Relaxed point defects in Ta3AlC (Cmcm)

Each is one defect in a periodic cell, named by the atoms that it adds and removes. Nearby atoms may have rearranged, and its site needn't be the most stable one. Unless it was free, the lattice is the bulk crystal's, which may come from another functional.

Cu in place of one Ta atom (Al12C12CuTa35), relaxed in r2SCAN:
60
Lattice="-9.4965 0 0 0 -10.9706 0 4.7483 5.4853 8.5082" pbc="T T T"
C -6.339 -10.952 0.007
C -3.158 -10.952 0.007
C -7.908 -5.46 0.007
C -4.748 -5.516 0.017
C -1.589 -5.46 0.007
C 0 -0.021 0.008
Ta -6.361 -6.966 0.432
Ta -3.136 -6.966 0.432
Ta 0 -6.878 0.357
Ta -7.919 -1.453 0.38
Ta -1.578 -1.453 0.38
Ta -4.748 -1.412 0.354
Al -8.09 -8.379 2.127
Al -1.407 -8.379 2.127
Al -4.748 -8.315 2.127
Ta -7.915 -4.955 2.127
Ta -4.748 -5.041 2.127
Ta -1.582 -4.955 2.127
Al -6.29 -2.79 2.127
Al -3.206 -2.79 2.127
Al 0 -2.805 2.127
Cu 0 0.207 2.127
Ta -6.369 0.522 2.127
Ta -3.128 0.522 2.127
Ta -6.361 -6.966 3.822
Ta -3.136 -6.966 3.822
Ta 0 -6.878 3.897
Ta -1.578 -1.453 3.874
Ta 1.578 -1.453 3.874
Ta -4.748 -1.412 3.901
C -4.748 -5.516 4.237
C -1.589 -5.46 4.247
C 1.589 -5.46 4.247
C -6.339 0.019 4.247
C -3.158 0.019 4.247
C 0 -0.021 4.246
Ta -6.313 -4.029 4.616
Ta -3.184 -4.029 4.616
Ta -1.528 1.418 4.623
Ta 1.528 1.418 4.623
Ta -4.748 1.484 4.645
Ta 0 -3.981 4.657
Ta -4.748 -6.037 6.316
Ta -1.593 -5.921 6.383
Ta 1.593 -5.921 6.383
Al -1.644 -2.683 6.401
Al 1.644 -2.683 6.401
Al -4.748 -2.645 6.385
Ta 0 -0.552 6.446
Ta -3.155 -0.436 6.38
Ta 3.155 -0.436 6.38
Al -3.104 2.802 6.361
Al 0 2.84 6.377
Al 3.104 2.802 6.361
Ta -3.22 -4.067 8.14
Ta 3.22 -4.067 8.14
Ta 0 -4.002 8.117
Ta -4.748 1.505 8.105
Ta -1.564 1.457 8.146
Ta 1.564 1.457 8.146

Cu in place of one Al atom (Al11C12CuTa36), relaxed in r2SCAN:
60
Lattice="-9.4965 0 0 0 -10.9706 0 4.7483 5.4853 8.5082" pbc="T T T"
C -7.913 -5.479 0
C -1.583 -5.479 0
C -6.338 -0.016 0.005
C -3.158 -0.016 0.005
C 0 -0.002 0.014
Ta -6.329 -6.943 0.371
Ta -3.168 -6.943 0.371
Ta 0 -6.942 0.386
Ta -7.937 -1.471 0.395
Ta -4.748 -1.47 0.383
Ta -1.559 -1.471 0.395
Al -7.901 -8.289 2.127
Al -4.748 -8.292 2.127
Al -1.596 -8.289 2.127
Ta -7.931 -4.985 2.127
Ta -4.748 -4.991 2.127
Ta -1.566 -4.985 2.127
Al -6.349 -2.812 2.127
Al -3.148 -2.812 2.127
Cu 0 -2.825 2.127
Ta -6.329 0.478 2.127
Ta -3.167 0.478 2.127
Ta 0 0.512 2.127
Ta -6.329 -6.943 3.883
Ta -3.168 -6.943 3.883
Ta 0 -6.942 3.869
Ta -4.748 -1.47 3.871
Ta -1.559 -1.471 3.859
Ta 1.559 -1.471 3.859
C -6.338 -0.016 4.249
C -3.158 -0.016 4.249
C 0 -0.002 4.24
C -4.748 -5.479 4.257
C -1.583 -5.479 4.254
C 1.583 -5.479 4.254
Ta -6.336 -4.017 4.63
Ta -3.16 -4.017 4.63
Ta 0 -4.021 4.628
Ta -4.748 1.45 4.626
Ta -1.586 1.459 4.634
Ta 1.586 1.459 4.634
Ta -4.748 -5.958 6.388
Ta -1.585 -5.973 6.383
Ta 1.585 -5.973 6.383
Al -4.748 -2.678 6.384
Al -1.571 -2.675 6.381
Al 1.571 -2.675 6.381
Ta -3.163 -0.488 6.379
Ta 0 -0.473 6.374
Ta 3.163 -0.488 6.379
Al -3.178 2.81 6.381
Al 0 2.808 6.379
Al 3.178 2.81 6.381
Ta -3.162 -4.027 8.129
Ta 0 -4.035 8.137
Ta 3.162 -4.027 8.129
Ta -4.748 1.464 8.134
Ta -1.588 1.469 8.132
Ta 1.588 1.469 8.132
C 0 0.007 8.505

Cu in place of one C atom (Al12C11CuTa36), relaxed in r2SCAN:
60
Lattice="-9.4965 0 0 0 -10.9706 0 4.7483 5.4853 8.5082" pbc="T T T"
C -7.912 -5.485 0
C -4.748 -5.485 0
C -1.584 -5.485 0
C -6.313 0 0
C -3.184 0 0
Cu 0 0 0
Ta -6.33 -6.94 0.371
Ta -3.167 -6.94 0.371
Ta 0 -6.938 0.421
Ta -7.756 -1.569 0.409
Ta -1.741 -1.569 0.409
Ta -4.748 -1.457 0.383
Al -7.893 -8.291 2.126
Al -4.748 -8.295 2.121
Al -1.603 -8.291 2.126
Ta -7.914 -4.971 2.12
Ta -4.748 -5.045 2.123
Ta -1.583 -4.971 2.12
Al 0 -2.765 2.096
Ta -6.33 0.479 2.135
Ta -3.166 0.479 2.135
Al -6.27 -2.838 2.17
Al -3.226 -2.838 2.17
Ta 0 0.548 2.299
Ta 0 -6.967 3.849
Ta -6.345 -6.957 3.861
Ta -3.151 -6.957 3.861
Ta -1.593 -1.474 3.869
Ta 1.593 -1.474 3.869
Ta -4.748 -1.448 3.919
C -4.748 -5.468 4.202
C -1.582 -5.494 4.241
C 1.582 -5.494 4.241
C -6.331 0.009 4.267
C -3.166 0.009 4.267
C 0 -0.017 4.306
Ta -6.341 -4.011 4.64
Ta -3.155 -4.011 4.64
Ta 0 -4.038 4.589
Ta -1.597 1.472 4.647
Ta 1.597 1.472 4.647
Ta -4.748 1.482 4.659
Ta -4.748 -6.033 6.21
Al -1.522 -2.648 6.338
Al 1.522 -2.648 6.338
Ta -1.582 -5.965 6.373
Ta 1.582 -5.965 6.373
Al -4.748 -2.72 6.412
Ta -3.165 -0.514 6.388
Ta 3.165 -0.514 6.388
Ta 0 -0.44 6.386
Al -3.145 2.806 6.382
Al 0 2.81 6.387
Al 3.145 2.806 6.382
Ta 0 -4.029 8.125
Ta -3.008 -3.916 8.099
Ta 3.008 -3.916 8.099
Ta -4.748 1.452 8.087
Ta -1.581 1.455 8.138
Ta 1.581 1.455 8.138

Rh in place of one Ta atom (Al12C12RhTa35), relaxed in r2SCAN:
60
Lattice="-9.4965 0 0 0 -10.9706 0 4.7483 5.4853 8.5082" pbc="T T T"
C -6.345 -10.953 0.007
C -3.152 -10.953 0.007
C -7.904 -5.456 0.007
C -4.748 -5.521 0.007
C -1.592 -5.456 0.007
C 0 -0.028 0.008
Ta -6.365 -6.968 0.424
Ta -3.132 -6.968 0.424
Ta 0 -6.859 0.369
Ta -7.906 -1.466 0.374
Ta -1.591 -1.466 0.374
Ta -4.748 -1.41 0.355
Al -8.12 -8.399 2.127
Al -1.377 -8.399 2.127
Al -4.748 -8.317 2.127
Ta -4.748 -5.063 2.127
Ta -7.91 -4.946 2.127
Ta -1.586 -4.946 2.127
Al -6.283 -2.797 2.127
Al -3.213 -2.797 2.127
Al 0 -2.786 2.127
Rh 0 0.23 2.127
Ta -6.371 0.516 2.127
Ta -3.125 0.516 2.127
Ta -6.365 -6.968 3.83
Ta -3.132 -6.968 3.83
Ta 0 -6.859 3.885
Ta -1.591 -1.466 3.881
Ta 1.591 -1.466 3.881
Ta -4.748 -1.41 3.899
C -4.748 -5.521 4.247
C -1.592 -5.456 4.247
C 1.592 -5.456 4.247
C -6.345 0.018 4.247
C -3.152 0.018 4.247
C 0 -0.028 4.246
Ta -6.309 -4.032 4.622
Ta -3.188 -4.032 4.622
Ta 0 -3.976 4.65
Ta -1.539 1.432 4.619
Ta 1.539 1.432 4.619
Ta -4.748 1.483 4.636
Ta -4.748 -6.038 6.338
Ta -1.593 -5.918 6.382
Ta 1.593 -5.918 6.382
Al -1.639 -2.685 6.397
Al 1.639 -2.685 6.397
Al -4.748 -2.64 6.39
Ta 0 -0.553 6.424
Ta -3.155 -0.432 6.38
Ta 3.155 -0.432 6.38
Al -3.109 2.801 6.365
Al 0 2.845 6.372
Al 3.109 2.801 6.365
Ta -3.209 -4.053 8.143
Ta 3.209 -4.053 8.143
Ta 0 -4.002 8.126
Ta -4.748 1.509 8.112
Ta -1.56 1.453 8.14
Ta 1.56 1.453 8.14

Rh in place of one Al atom (Al11C12RhTa36), relaxed in r2SCAN:
60
Lattice="-9.4965 0 0 0 -10.9706 0 4.7483 5.4853 8.5082" pbc="T T T"
C -4.744 -5.462 0.017
C -6.326 -0.014 0.004
C -3.163 -0.015 0.004
Ta -7.944 -1.43 0.346
Ta -1.544 -1.431 0.346
Ta 0.004 -6.958 0.386
Ta -6.31 -6.941 0.368
Ta -3.178 -6.941 0.368
Ta -4.744 -1.491 0.426
Al -7.883 -8.281 2.129
Al -4.744 -8.302 2.129
Al -1.606 -8.281 2.129
Ta -7.917 -5.076 2.128
Ta -1.571 -5.076 2.128
Ta -4.744 -4.904 2.129
Al -6.452 -2.808 2.129
Al -3.037 -2.808 2.129
Rh 0.005 -2.776 2.129
Ta -6.329 0.469 2.128
Ta -3.159 0.469 2.128
Ta 0.004 0.53 2.128
Ta -4.744 -1.491 3.831
Ta 0.004 -6.957 3.871
Ta -6.311 -6.941 3.889
Ta -3.178 -6.941 3.889
Ta -1.544 -1.43 3.911
Ta 1.553 -1.43 3.911
C -4.744 -5.462 4.24
C -1.582 -5.488 4.263
C 1.59 -5.489 4.263
C -6.326 -0.014 4.253
C -3.163 -0.014 4.253
C 0.004 0.04 4.259
Ta 0.004 -4.057 4.608
Ta -6.346 -4.013 4.638
Ta -3.142 -4.013 4.638
Ta -4.744 1.436 4.608
Ta -1.596 1.477 4.638
Ta 1.604 1.477 4.638
Ta -1.585 -5.995 6.384
Ta 1.594 -5.995 6.384
Ta -4.744 -5.913 6.376
Al -4.744 -2.685 6.373
Al -1.531 -2.673 6.381
Al 1.539 -2.673 6.381
Ta -3.155 -0.509 6.381
Ta 3.163 -0.509 6.381
Ta 0.004 -0.427 6.39
Al -3.209 2.812 6.385
Al 0.004 2.8 6.393
Al 3.217 2.812 6.385
Ta -3.144 -4.008 8.127
Ta 3.152 -4.008 8.127
Ta -1.598 1.473 8.128
Ta 1.606 1.473 8.128
Ta 0.004 -4.049 8.157
Ta -4.744 1.428 8.157
C -4.744 -5.445 8.506
C -3.159 -0.003 8.502
C 3.167 -0.003 8.502

Rh in place of one C atom (Al12C11RhTa36), relaxed in r2SCAN:
60
Lattice="-9.4965 0 0 0 -10.9706 0 4.7483 5.4853 8.5082" pbc="T T T"
C -7.904 -5.495 0.014
C -1.584 -5.495 0.014
C -4.744 -5.41 0.119
Rh 0.004 -9.873 0.302
Ta -7.917 -1.441 0.334
Ta -1.572 -1.441 0.334
Ta -6.287 -6.918 0.379
Ta -3.201 -6.918 0.379
Ta 0.004 -6.941 0.364
Ta -4.744 -1.518 0.403
Al -7.968 -8.411 2.051
Al -4.744 -8.374 2.096
Al -1.52 -8.411 2.051
Ta -7.918 -5.045 2.136
Ta -1.57 -5.045 2.136
Al -6.42 -2.784 2.135
Al -3.069 -2.784 2.135
Al 0.004 -2.8 2.143
Ta -6.346 0.398 2.118
Ta -3.142 0.397 2.118
Ta -4.744 -4.877 2.184
Ta 0.004 0.166 2.418
Ta -6.307 -6.956 3.841
Ta -3.181 -6.956 3.841
Ta 0.004 -7.011 3.81
Ta -4.744 -1.515 3.843
Ta -1.582 -1.482 3.948
Ta 1.591 -1.482 3.949
C -4.744 -5.476 4.282
C -1.591 -5.546 4.263
C 1.599 -5.546 4.263
C -6.328 -0.04 4.268
C -3.16 -0.041 4.268
C 0.004 0.007 4.454
Ta -4.744 1.388 4.581
Ta -1.621 1.477 4.632
Ta 1.629 1.477 4.632
Ta 0.004 -4.175 4.679
Ta -6.392 -4.001 4.683
Ta -3.096 -4.001 4.683
Al -1.308 -2.494 6.305
Al 1.317 -2.494 6.305
Ta -1.58 -6.145 6.359
Ta 1.588 -6.146 6.359
Ta -4.744 -5.821 6.412
Al -4.744 -2.739 6.391
Ta -3.151 -0.563 6.398
Ta 3.16 -0.563 6.398
Al 0.004 2.719 6.383
Al -3.276 2.8 6.354
Al 3.285 2.8 6.354
Ta 0.004 -0.212 6.492
Ta -2.73 -3.915 7.773
Ta 2.739 -3.915 7.772
Ta 0.004 -4.096 8.111
Ta -4.744 1.415 8.129
Ta -1.635 1.516 8.144
Ta 1.644 1.516 8.144
C -1.539 5.411 8.48
C 1.548 5.411 8.48

Pd in place of one Ta atom (Al12C12PdTa35), relaxed in r2SCAN:
60
Lattice="-9.4965 0 0 0 -10.9706 0 4.7483 5.4853 8.5082" pbc="T T T"
C -6.343 -10.954 0.006
C -3.154 -10.954 0.006
C -7.905 -5.46 0.007
C -4.748 -5.511 0.018
C -1.591 -5.46 0.007
Ta -4.748 -1.414 0.349
Ta -6.36 -6.964 0.429
Ta -3.136 -6.964 0.429
Ta 0 -6.871 0.359
Ta -7.912 -1.466 0.361
Ta -1.584 -1.466 0.361
Al -8.092 -8.377 2.127
Al -1.405 -8.377 2.127
Al -4.748 -8.322 2.127
Ta -7.913 -4.953 2.127
Ta -4.748 -5.042 2.127
Ta -1.584 -4.953 2.127
Al -6.294 -2.787 2.127
Al -3.202 -2.787 2.127
Al 0 -2.799 2.127
Pd 0 0.257 2.127
Ta -6.369 0.51 2.127
Ta -3.128 0.51 2.127
Ta -6.36 -6.964 3.825
Ta -3.136 -6.964 3.825
Ta 0 -6.871 3.895
Ta -1.584 -1.466 3.893
Ta 1.584 -1.466 3.893
Ta -4.748 -1.414 3.905
C -4.748 -5.511 4.236
C -1.591 -5.46 4.247
C 1.591 -5.46 4.247
C -6.343 0.016 4.248
C -3.154 0.016 4.248
C 0 -0.03 4.27
Ta -6.314 -4.028 4.618
Ta -3.183 -4.028 4.618
Ta -1.536 1.426 4.63
Ta 1.536 1.426 4.63
Ta -4.748 1.48 4.637
Ta 0 -3.982 4.654
Ta -4.748 -6.039 6.309
Ta -1.593 -5.923 6.382
Ta 1.593 -5.923 6.382
Al -1.638 -2.685 6.402
Al 1.638 -2.685 6.402
Al -4.748 -2.643 6.386
Ta -3.155 -0.437 6.38
Ta 3.155 -0.437 6.38
Al -3.111 2.8 6.36
Al 0 2.843 6.376
Al 3.111 2.8 6.36
Ta 0 -0.554 6.454
Ta -3.212 -4.06 8.132
Ta 3.212 -4.06 8.132
Ta 0 -4.006 8.125
Ta -4.748 1.503 8.108
Ta -1.566 1.458 8.144
Ta 1.566 1.458 8.144
C -4.748 5.456 8.492

Pd in place of one Al atom (Al11C12PdTa36), relaxed in r2SCAN:
60
Lattice="-9.4965 0 0 0 -10.9706 0 4.7483 5.4853 8.5082" pbc="T T T"
C -9.492 -10.943 0.002
C -4.744 -5.461 0.016
C -6.327 -0.015 0.003
C -3.161 -0.015 0.003
Ta -7.933 -1.435 0.327
Ta -1.555 -1.436 0.327
Ta 0.004 -6.951 0.387
Ta -6.313 -6.938 0.371
Ta -3.175 -6.938 0.371
Ta -4.744 -1.487 0.419
Al -7.886 -8.284 2.129
Al -4.744 -8.304 2.129
Al -1.602 -8.285 2.129
Ta -7.909 -5.069 2.128
Ta -1.58 -5.068 2.128
Ta -4.744 -4.915 2.128
Al -6.431 -2.799 2.129
Al -3.058 -2.799 2.129
Pd 0.005 -2.783 2.129
Ta -6.329 0.468 2.128
Ta -3.16 0.467 2.128
Ta 0.004 0.52 2.128
Ta -4.744 -1.487 3.838
Ta 0.004 -6.951 3.87
Ta -6.313 -6.938 3.886
Ta -3.175 -6.938 3.886
Ta -1.555 -1.435 3.93
Ta 1.563 -1.435 3.93
C -4.744 -5.461 4.241
C -1.582 -5.486 4.263
C 1.59 -5.486 4.263
C -6.327 -0.015 4.254
C -3.162 -0.015 4.255
C 0.004 0.028 4.255
Ta 0.004 -4.054 4.647
Ta -6.346 -4.009 4.633
Ta -3.142 -4.009 4.633
Ta -4.744 1.435 4.621
Ta -1.59 1.473 4.633
Ta 1.599 1.473 4.633
Ta -1.583 -5.992 6.383
Ta 1.592 -5.992 6.383
Ta -4.744 -5.918 6.375
Al -4.744 -2.687 6.376
Al -1.541 -2.67 6.392
Al 1.549 -2.67 6.392
Ta -3.156 -0.507 6.382
Ta 3.165 -0.506 6.382
Ta 0.004 -0.432 6.39
Al -3.199 2.815 6.373
Al 0.004 2.799 6.389
Al 3.207 2.815 6.373
Ta -3.15 -4.012 8.132
Ta 0.004 -4.05 8.145
Ta 3.158 -4.012 8.132
Ta -4.744 1.431 8.118
Ta -1.598 1.476 8.133
Ta 1.606 1.476 8.133
C -3.158 -0.001 8.502
C 3.167 0 8.502

Pd in place of one C atom (Al12C11PdTa36), relaxed in r2SCAN:
60
Lattice="-9.4965 0 0 0 -10.9706 0 4.7483 5.4853 8.5082" pbc="T T T"
C -7.907 -5.496 0.012
C -1.582 -5.496 0.012
C -4.744 -5.412 0.119
Pd 0.004 -9.9 0.299
Ta -7.904 -1.463 0.337
Ta -1.584 -1.463 0.337
Ta -6.291 -6.922 0.372
Ta -3.197 -6.922 0.372
Ta 0.004 -6.937 0.377
Ta -4.744 -1.513 0.401
Al -7.956 -8.407 2.055
Al -4.744 -8.366 2.099
Al -1.532 -8.408 2.055
Ta -7.919 -5.038 2.133
Ta -1.569 -5.038 2.133
Al -6.41 -2.789 2.14
Al -3.079 -2.789 2.14
Al 0.004 -2.794 2.144
Ta -6.346 0.399 2.117
Ta -3.142 0.399 2.117
Ta -4.744 -4.895 2.184
Ta 0.004 0.164 2.437
Ta -6.309 -6.95 3.845
Ta 0.004 -7.012 3.802
Ta -3.179 -6.95 3.845
Ta -4.744 -1.509 3.846
Ta -1.584 -1.482 3.945
Ta 1.593 -1.482 3.945
C -4.744 -5.469 4.288
C -1.589 -5.545 4.261
C 1.598 -5.545 4.261
C -6.326 -0.037 4.268
C -3.162 -0.037 4.268
C 0.004 0.006 4.458
Ta -4.744 1.397 4.587
Ta -1.623 1.477 4.628
Ta 1.631 1.478 4.628
Ta 0.004 -4.175 4.678
Ta -6.394 -4 4.688
Ta -3.094 -3.999 4.688
Al -1.305 -2.488 6.299
Al 1.313 -2.488 6.299
Ta -1.575 -6.135 6.362
Ta 1.583 -6.135 6.362
Ta -4.744 -5.858 6.396
Al -4.744 -2.738 6.392
Ta -3.152 -0.563 6.398
Ta 3.16 -0.563 6.398
Al 0.004 2.721 6.382
Al -3.261 2.796 6.351
Al 3.269 2.796 6.351
Ta 0.004 -0.21 6.491
Ta -2.717 -3.908 7.762
Ta 2.725 -3.908 7.762
Ta 0.004 -4.09 8.11
Ta -4.744 1.422 8.119
Ta -1.632 1.516 8.15
Ta 1.641 1.516 8.15
C -1.544 5.407 8.483
C 1.552 5.407 8.483

Nb in place of one Ta atom (Al12C12NbTa35), relaxed in r2SCAN:
60
Lattice="-9.4965 0 0 0 -10.9706 0 4.7483 5.4853 8.5082" pbc="T T T"
C -7.914 -5.487 0.001
C -4.748 -5.482 0.003
C -1.582 -5.487 0.001
C -6.332 -0.001 -0.001
C -3.165 -0.001 -0.001
Ta 0 -6.951 0.383
Ta -6.329 -6.946 0.378
Ta -3.167 -6.946 0.378
Ta -7.916 -1.459 0.377
Ta -4.748 -1.463 0.377
Ta -1.58 -1.459 0.377
Al -7.905 -8.3 2.127
Al -4.748 -8.299 2.127
Al -1.592 -8.3 2.127
Ta -7.914 -5.006 2.127
Ta -4.748 -5 2.127
Ta -1.582 -5.006 2.127
Al -6.335 -2.809 2.127
Al -3.162 -2.809 2.127
Al 0 -2.812 2.127
Ta -6.323 0.474 2.127
Ta -3.173 0.474 2.127
Nb 0 0.501 2.127
Ta 0 -6.951 3.871
Ta -6.329 -6.946 3.876
Ta -3.167 -6.946 3.876
Ta -4.748 -1.463 3.877
Ta -1.58 -1.459 3.877
Ta 1.58 -1.459 3.877
C -4.748 -5.482 4.252
C -1.582 -5.487 4.253
C 1.582 -5.487 4.253
C -6.332 -0.001 4.255
C -3.165 -0.001 4.255
C 0 0.002 4.262
Ta -6.332 -4.022 4.632
Ta -3.164 -4.022 4.632
Ta 0 -4.025 4.632
Ta -4.748 1.46 4.634
Ta -1.584 1.461 4.637
Ta 1.584 1.461 4.637
Ta -4.748 -5.965 6.375
Ta -1.582 -5.968 6.38
Ta 1.582 -5.968 6.38
Al -4.748 -2.674 6.381
Al -1.581 -2.673 6.38
Al 1.581 -2.673 6.38
Ta -3.166 -0.483 6.383
Ta 0 -0.479 6.387
Ta 3.166 -0.483 6.383
Al -3.167 2.812 6.382
Al 0 2.811 6.381
Al 3.167 2.812 6.382
Ta -3.164 -4.025 8.125
Ta 0 -4.025 8.128
Ta 3.164 -4.025 8.125
Ta -4.748 1.46 8.13
Ta -1.584 1.463 8.13
Ta 1.584 1.463 8.13
C -4.748 -5.484 8.5

Nb in place of one Al atom (Al11C12NbTa36), relaxed in r2SCAN:
60
Lattice="-9.4965 0 0 0 -10.9706 0 4.7483 5.4853 8.5082" pbc="T T T"
C -6.317 -10.96 0
C -3.18 -10.96 0
C -4.748 -5.461 0.011
Ta -6.301 -6.957 0.339
Ta -3.195 -6.957 0.339
Ta 0 -7.016 0.357
Ta -4.748 -1.481 0.44
Ta -7.924 -1.372 0.377
Ta -1.572 -1.372 0.377
Al -7.871 -8.263 2.127
Al -4.748 -8.279 2.127
Al -1.625 -8.263 2.127
Ta -7.926 -5.164 2.127
Ta -1.571 -5.164 2.127
Ta -4.748 -4.921 2.127
Nb 0 -2.905 2.127
Al -6.461 -2.832 2.127
Al -3.036 -2.832 2.127
Ta -6.33 0.491 2.127
Ta -3.167 0.491 2.127
Ta 0 0.571 2.127
Ta -4.748 -1.481 3.814
Ta -6.301 -6.957 3.916
Ta -3.195 -6.957 3.916
Ta 0 -7.016 3.897
Ta -1.572 -1.372 3.877
Ta 1.572 -1.372 3.877
C -4.748 -5.461 4.244
C -1.586 -5.528 4.267
C 1.586 -5.528 4.267
C -6.317 0.011 4.254
C -3.18 0.011 4.254
C 0 0.069 4.256
Ta 0 -4.105 4.59
Ta -6.362 -4.023 4.62
Ta -3.134 -4.023 4.62
Ta -4.748 1.454 4.598
Ta -1.603 1.499 4.663
Ta 1.603 1.499 4.663
Al -4.748 -2.691 6.335
Al -1.52 -2.665 6.347
Al 1.52 -2.665 6.347
Ta -1.586 -6.005 6.385
Ta 1.586 -6.005 6.385
Ta -4.748 -5.891 6.377
Ta -3.163 -0.519 6.377
Ta 3.163 -0.519 6.377
Ta 0 -0.406 6.385
Al -3.228 2.82 6.415
Al 0 2.795 6.427
Al 3.228 2.82 6.415
Ta -3.145 -3.987 8.1
Ta 3.145 -3.987 8.1
Ta -1.614 1.462 8.142
Ta 1.614 1.462 8.142
Ta 0 -4.032 8.164
Ta -4.748 1.38 8.172
C -4.748 -5.416 8.506
C -3.162 -0.042 8.495
C 3.162 -0.042 8.495

Nb in place of one C atom (Al12C11NbTa36), relaxed in r2SCAN:
60
Lattice="-9.4965 0 0 0 -10.9706 0 4.7483 5.4853 8.5082" pbc="T T T"
Ta -6.258 -6.901 0.215
Ta -3.23 -6.901 0.215
Ta -7.778 -1.68 0.215
Ta -1.711 -1.68 0.215
Ta -4.744 -1.512 0.365
Ta 0.004 -6.982 0.521
Nb 0.004 -0.424 1.502
Al -4.744 -8.283 2.108
Al -7.48 -8.057 2.124
Al -2.008 -8.057 2.124
Ta -7.86 -5.064 2.085
Ta -1.628 -5.064 2.085
Ta -4.744 -4.973 2.104
Al 0.004 -2.962 2.068
Al -6.339 -2.829 2.111
Al -3.15 -2.829 2.111
Ta -6.355 0.39 2.079
Ta -3.133 0.389 2.079
Ta 0.004 -9.382 2.395
Ta 0.004 -6.932 3.757
Ta -4.744 -1.496 3.827
Ta -1.549 -1.469 3.884
Ta 1.557 -1.469 3.885
Ta -6.23 -6.831 3.996
Ta -3.258 -6.831 3.996
C 0.004 0.071 4.073
C -1.598 -5.476 4.233
C 1.607 -5.476 4.233
C -6.341 -0.031 4.215
C -3.147 -0.031 4.215
C -4.744 -5.357 4.339
Ta 0.004 -4.083 4.615
Ta -6.363 -3.956 4.603
Ta -3.125 -3.956 4.603
Ta -4.744 1.39 4.563
Ta -1.638 1.467 4.667
Ta 1.646 1.467 4.667
Ta -3.15 -0.58 6.322
Ta 3.159 -0.58 6.322
Ta 0.004 -0.378 6.292
Al -3.283 2.808 6.301
Al 0.004 2.808 6.335
Al 3.291 2.807 6.301
Ta -1.603 -6.002 6.358
Ta 1.611 -6.002 6.358
Al -4.744 -2.756 6.435
Al -1.511 -2.7 6.372
Al 1.519 -2.7 6.372
Ta -4.744 -5.798 6.558
Ta -4.744 1.308 8.009
Ta -1.604 1.458 8.049
Ta 1.612 1.458 8.049
Ta 0.004 -4.107 8.134
Ta -3.123 -4.016 8.195
Ta 3.132 -4.016 8.195
C -3.141 -0.048 8.448
C 3.149 -0.048 8.448
C 0.004 0.064 8.451
C -1.58 5.427 8.476
C 1.588 5.427 8.476

P in place of one Ta atom (Al12C12PTa35), relaxed in r2SCAN:
60
Lattice="-9.4965 0 0 0 -10.9706 0 4.7483 5.4853 8.5082" pbc="T T T"
C -4.745 -5.463 0.003
C -7.833 -5.396 0.021
C -1.656 -5.402 0.022
C -6.323 0.012 0.056
C -3.164 0.016 0.056
Ta -6.339 -6.885 0.389
Ta -3.156 -6.886 0.391
Ta -7.91 -1.455 0.391
Ta -1.58 -1.452 0.389
Ta -4.743 -1.435 0.455
Al -4.747 -8.266 2.107
Al -8.094 -8.197 2.059
Al -1.39 -8.192 2.056
Ta -7.94 -5.027 2.107
Ta -4.745 -4.977 2.127
Ta -1.549 -5.031 2.107
Al -6.357 -2.815 2.147
Al -3.129 -2.816 2.147
Al 0.002 -2.79 2.158
Ta 0.004 0.428 2.162
Ta -6.37 0.584 2.157
Ta -3.117 0.59 2.156
Ta -6.359 -6.973 3.831
Ta -3.13 -6.975 3.829
Ta -4.743 -1.431 3.835
Ta -1.599 -1.448 3.917
Ta 1.607 -1.45 3.917
Ta 0.005 -6.932 4.009
C -4.744 -5.524 4.229
C -1.569 -5.495 4.281
C 1.577 -5.494 4.281
C -6.323 0.008 4.299
C -3.165 0.01 4.296
C 0.004 0.007 4.28
Ta -6.353 -4.066 4.609
Ta -3.135 -4.068 4.608
Ta -4.745 1.473 4.634
Ta 0.003 -4.019 4.653
Ta -1.572 1.474 4.658
Ta 1.581 1.471 4.659
Al -4.741 -2.766 6.205
Ta -4.745 -5.97 6.36
Ta -1.584 -5.962 6.425
Ta 1.592 -5.957 6.426
Al -1.577 -2.664 6.395
Al 1.584 -2.665 6.396
Ta 0.003 -0.475 6.39
Al -3.173 2.816 6.391
Al 0.005 2.84 6.405
Al 3.179 2.818 6.391
Ta -3.208 -0.488 6.458
Ta 3.217 -0.495 6.459
Ta -3.178 -4.058 8.082
Ta 3.19 -4.051 8.083
Ta 0.003 -4.023 8.142
Ta -1.548 1.527 8.129
Ta 1.557 1.525 8.129
Ta -4.746 1.441 8.165
P -4.734 -2.03 8.41
C -4.744 5.476 8.502

P in place of one Al atom (Al11C12PTa36), relaxed in r2SCAN:
60
Lattice="-9.4965 0 0 0 -10.9706 0 4.7483 5.4853 8.5082" pbc="T T T"
C -6.34 -10.969 -0.001
C -3.148 -10.969 -0.001
C -7.911 -5.469 0.019
C -1.577 -5.469 0.019
C 0.004 -0.028 0.035
Ta -4.744 -1.425 0.3
Ta -6.336 -6.949 0.36
Ta -3.152 -6.949 0.36
Ta 0.004 -6.923 0.417
Ta -7.917 -1.497 0.493
Ta -1.572 -1.497 0.493
Al -7.878 -8.294 2.129
Al -4.744 -8.282 2.129
Al -1.61 -8.294 2.129
Ta -4.744 -5.144 2.128
Ta -7.893 -4.883 2.128
Ta -1.595 -4.884 2.128
P 0.004 -2.87 2.129
Al -6.161 -2.821 2.129
Al -3.327 -2.821 2.128
Ta -6.317 0.467 2.129
Ta -3.172 0.467 2.129
Ta 0.004 0.558 2.129
Ta 0.004 -6.922 3.84
Ta -1.572 -1.497 3.764
Ta 1.58 -1.497 3.764
Ta -6.336 -6.949 3.897
Ta -3.152 -6.949 3.897
Ta -4.744 -1.425 3.958
C -1.578 -5.469 4.237
C 1.586 -5.469 4.237
C 0.004 -0.028 4.222
C -4.744 -5.496 4.286
C -6.34 0.002 4.258
C -3.149 0.002 4.258
Ta -6.305 -4.027 4.627
Ta -3.183 -4.027 4.627
Ta 0.004 -3.996 4.586
Ta -1.578 1.446 4.632
Ta 1.586 1.446 4.632
Ta -4.744 1.478 4.642
Ta -4.744 -5.996 6.413
Ta -1.58 -5.937 6.372
Ta 1.588 -5.937 6.371
Al -4.744 -2.658 6.409
Al -1.599 -2.678 6.356
Al 1.607 -2.678 6.356
Ta -3.16 -0.452 6.394
Ta 0.004 -0.511 6.352
Ta 3.168 -0.453 6.394
Al -3.141 2.808 6.409
Al 0.004 2.827 6.357
Al 3.149 2.808 6.409
Ta -3.162 -4.04 8.134
Ta 0.004 -4.007 8.124
Ta 3.17 -4.039 8.134
Ta -1.557 1.458 8.138
Ta 1.566 1.458 8.138
Ta -4.744 1.489 8.179
C 0.004 -0.01 8.479
